Relaxed surfaces of GeSi2Zn6Se12 (I-42m)

Miller indices refer to the conventional cell with roughly a = 5.7 Å, c = 30.9 Å. A slab's termination, or an adsorbate's site, needn't be the most stable one. Unless it was free, the lattice is the bulk crystal's, which may come from another functional.

A (103) slab (3 Ge, 36 Se, 6 Si and 18 Zn atoms), relaxed in r2SCAN:
63
Lattice="5.7149 0 0 -2.8575 17.7519 0 0 0 27.648" pbc="T T F"
Se 1.299 3.105 6.93
Se 4.211 8.994 6.894
Se 1.288 14.989 6.953
Zn 2.584 1.507 8.105
Se 4.339 5.235 8.079
Zn -0.253 7.376 8.077
Se 1.441 11.253 8.104
Zn 2.569 13.384 8.126
Se -1.387 17.115 8.111
Si 0.071 3.567 8.729
Ge 2.933 9.507 8.75
Si 0.058 15.443 8.752
Se 4.429 1.88 9.543
Se 1.542 7.736 9.578
Se -1.296 13.75 9.561
Zn 2.913 5.74 10.027
Zn 0.04 11.74 10.076
Zn -2.818 17.617 10.051
Se 1.403 3.904 10.568
Se 1.388 15.783 10.59
Se -1.413 9.879 10.661
Se 1.42 0.42 12.028
Se 4.328 6.316 11.97
Se 1.426 12.304 12.049
Zn 0.035 4.403 12.548
Zn 2.888 10.406 12.596
Zn 0.029 16.28 12.574
Se 4.36 2.468 13.164
Se 1.465 8.489 13.179
Se -1.355 14.344 13.191
Si 0.034 0.776 13.813
Ge 2.895 6.713 13.824
Si 0.034 12.65 13.835
Se 1.465 4.936 14.469
Se -1.355 10.958 14.484
Se 1.503 16.833 14.457
Zn 2.888 3.02 15.052
Zn 0.035 9.023 15.1
Zn 2.886 14.898 15.074
Se 1.426 1.122 15.599
Se 1.42 13.006 15.62
Se 4.328 7.109 15.678
Se 4.302 3.546 16.987
Se 1.403 9.522 17.08
Se -1.469 15.395 17.058
Zn 0.04 1.686 17.572
Zn 2.913 7.685 17.621
Zn 0.039 13.56 17.597
Se 1.542 5.69 18.07
Se -1.286 11.545 18.105
Se 1.562 17.427 18.087
Ge 2.933 3.918 18.898
Si 0.071 9.858 18.919
Si 2.916 15.734 18.896
Zn 2.569 0.042 19.522
Se 1.441 2.173 19.544
Zn 2.584 11.919 19.543
Se 1.471 14.062 19.537
Zn -0.253 6.05 19.571
Se 4.339 8.19 19.569
Se 1.299 10.321 20.718
Se -1.569 16.189 20.695
Se 4.211 4.431 20.754

A (101) slab (2 Ge, 24 Se, 4 Si and 12 Zn atoms), relaxed in r2SCAN with the first 18 atoms held:
42
Lattice="5.7149 0 0 -2.8575 15.8053 0 0 0 26.5193" pbc="T T F"
Zn 2.857 11.663 10.935
Se 1.469 4.967 11.197
Se -1.388 7.739 11.625
Zn 0 1.043 11.888
Se 1.392 10.029 12.05
Si 2.857 3.567 12.352
Se -1.426 12.783 12.591
Zn 0 6.095 12.816
Se 1.426 15.212 13.037
Se 1.466 2.173 13.511
Zn 0 11.146 13.745
Se 4.246 4.465 13.929
Ge 2.857 13.739 14.222
Se 1.388 7.208 14.515
Zn 2.857 0.526 14.698
Se -1.392 9.499 14.932
Se 1.426 12.266 15.406
Zn 2.857 5.578 15.627
Se -1.549 13.69 6.884
Se 4.405 0.611 7.395
Ge 2.846 14.8 8.416
Zn -0.318 12.568 8.543
Se 1.2 8.158 8.807
Zn 3.149 1.031 9.33
Se -1.428 10.537 9.276
Se 1.495 13.367 9.83
Se -1.517 15.641 10.253
Zn 2.503 6.979 10.353
Si 0.006 9.152 10.414
Se 4.242 2.694 10.746
Se -1.433 14.679 15.879
Si 0.005 8.087 16.148
Zn 2.496 10.259 16.202
Se 4.178 1.7 16.383
Se 1.546 3.871 16.794
Zn 0.324 0.548 17.265
Se 4.292 6.695 17.281
Se 1.201 9.077 17.755
Zn -0.318 4.662 18.016
Si 2.867 2.501 18.152
Se 1.612 0.971 19.177
Se 4.141 3.54 19.651

A (100) slab (4 Ge, 48 Se, 8 Si and 24 Zn atoms), relaxed in r2SCAN:
84
Lattice="5.7149 0 0 0 31.0897 0 0 0 25.3747" pbc="T T F"
Se 4.41 1.392 6.914
Se 1.278 9.038 6.939
Se 4.47 11.661 6.945
Se 1.245 19.428 6.945
Se 4.437 22.052 6.939
Se 1.305 29.698 6.914
Ge 0 0 8.215
Si 0.017 10.347 8.226
Si 5.698 20.742 8.226
Zn 3.159 2.171 8.74
Zn 2.555 8.254 8.741
Zn 3.16 22.836 8.741
Zn 2.556 28.918 8.74
Zn 3.191 12.439 8.751
Zn 2.524 18.651 8.751
Se 4.247 4.071 9.822
Se 1.476 6.355 9.831
Se 4.415 9.238 9.81
Se 1.329 11.452 9.818
Se 4.287 14.337 9.808
Se 1.427 16.753 9.808
Se 4.386 19.638 9.818
Se 1.3 21.852 9.81
Se 4.239 24.735 9.831
Se 1.468 27.019 9.822
Se 1.348 1.164 9.866
Se 4.366 29.926 9.866
Zn 0.011 2.68 11.232
Zn 5.708 7.738 11.24
Zn 0.02 12.944 11.247
Zn 5.695 18.145 11.247
Zn 0.007 23.352 11.24
Zn 5.704 28.41 11.232
Si 2.861 5.207 11.257
Ge 2.857 15.545 11.283
Si 2.854 25.882 11.257
Se 1.483 4.027 12.643
Se 4.235 6.388 12.642
Se 1.48 24.701 12.642
Se 4.232 27.063 12.643
Se 4.295 1.255 12.672
Se 1.378 9.157 12.732
Se 4.341 11.518 12.732
Se 1.437 14.29 12.703
Se 4.278 16.8 12.703
Se 1.374 19.572 12.732
Se 4.337 21.933 12.732
Se 1.42 29.835 12.672
Ge 0 0 14.092
Zn 2.877 2.6 14.128
Zn 2.85 7.807 14.135
Si 0.003 10.338 14.117
Zn 2.868 12.865 14.143
Zn 2.847 18.225 14.143
Si 5.712 20.752 14.117
Zn 2.865 23.282 14.135
Zn 2.837 28.489 14.128
Se 4.333 9.19 15.544
Se 4.206 14.381 15.509
Se 1.509 16.708 15.509
Se 1.382 21.9 15.544
Se 1.43 1.208 15.567
Se 4.187 4.093 15.557
Se 1.558 6.307 15.564
Se 1.39 11.474 15.553
Se 4.325 19.616 15.553
Se 4.157 24.783 15.564
Se 1.528 26.997 15.557
Se 4.285 29.882 15.567
Zn 0.333 3.106 16.623
Zn 5.413 7.291 16.634
Zn 0.302 13.373 16.635
Zn 5.413 17.716 16.635
Zn 0.302 23.799 16.634
Zn 5.382 27.984 16.623
Si 2.874 5.198 17.148
Si 2.841 25.892 17.148
Ge 2.857 15.545 17.16
Se 1.612 3.883 18.43
Se 4.135 6.507 18.436
Se 1.579 24.583 18.436
Se 4.103 27.206 18.43
Se 1.552 14.153 18.461
Se 4.163 16.937 18.461

A (102) slab (4 Ge, 48 Se, 8 Si and 24 Zn atoms), relaxed in r2SCAN with the first 42 atoms held:
84
Lattice="5.7149 0 0 0 33.1242 0 0 0 27.1738" pbc="T T F"
Zn 2.857 10.144 11.336
Se 4.289 14.269 11.333
Zn 2.857 26.706 11.336
Se 4.284 30.833 11.329
Si 2.857 1.925 11.359
Se 4.327 6.16 11.351
Se 4.246 22.694 11.426
Zn 0 4.337 12.246
Se 1.392 8.345 12.158
Zn 0 20.899 12.246
Se 1.466 24.881 12.227
Ge 0 29.18 12.246
Se 1.466 0.355 12.265
Se 1.392 16.891 12.334
Se 4.246 2.542 13.065
Se 4.327 19.077 13.141
Si 2.857 23.311 13.132
Se 4.289 10.967 13.158
Zn 2.857 15.092 13.155
Se 4.284 27.527 13.163
Zn 2.857 31.654 13.155
Zn 0 9.158 14.018
Se 1.426 13.285 14.011
Si 0 17.502 14.041
Se 1.469 21.736 14.033
Zn 0 25.72 14.018
Se 1.431 29.845 14.015
Se 1.388 5.146 14.108
Se 4.249 23.921 14.84
Zn 2.857 3.351 14.928
Se 4.323 7.333 14.909
Ge 2.857 11.632 14.928
Se 4.323 15.931 14.947
Zn 2.857 19.913 14.928
Se 4.249 32.468 15.016
Se 1.388 18.118 15.747
Se 1.469 1.528 15.823
Si 0 5.763 15.814
Se 1.426 9.979 15.845
Zn 0 14.106 15.837
Se 1.431 26.543 15.84
Zn 0 30.668 15.837
Se 1.271 18.781 6.852
Se 4.167 12.838 7.748
Se 4.453 21.223 7.772
Zn 2.525 17.388 8.269
Si 5.708 19.534 8.51
Se 1.41 15.263 8.595
Se 1.224 7.05 8.656
Zn 5.416 11.42 9.164
Se 4.294 9.312 9.506
Ge 2.896 13.642 9.502
Se 4.047 1.253 9.584
Se 4.395 17.942 9.61
Zn 3.165 21.307 9.725
Zn 2.484 5.577 9.989
Se 1.413 3.472 10.435
Si 0.014 7.746 10.396
Se 1.306 20.018 10.388
Se 1.28 28.34 10.422
Zn 5.71 16.046 10.452
Se 1.489 12.028 10.597
Zn 5.354 32.93 10.879
Zn 2.496 7.882 16.295
Se 4.347 28.784 16.577
Se 4.27 4.217 16.739
Zn 2.853 24.766 16.722
Se 4.138 12.473 16.752
Se 4.163 20.794 16.786
Si 2.871 33.066 16.778
Zn 5.341 2.111 17.185
Zn 0.307 19.505 17.449
Se 1.189 6.435 17.59
Se 1.538 22.87 17.563
Ge 0.039 27.17 17.672
Se 1.436 31.5 17.668
Zn 2.559 29.392 18.009
Se 4.082 0.638 18.518
Se 4.268 25.549 18.579
Si 2.85 21.278 18.663
Zn 5.383 23.424 18.905
Se 1.595 19.589 19.402
Se 1.309 27.974 19.426
Se 4.129 22.031 20.322
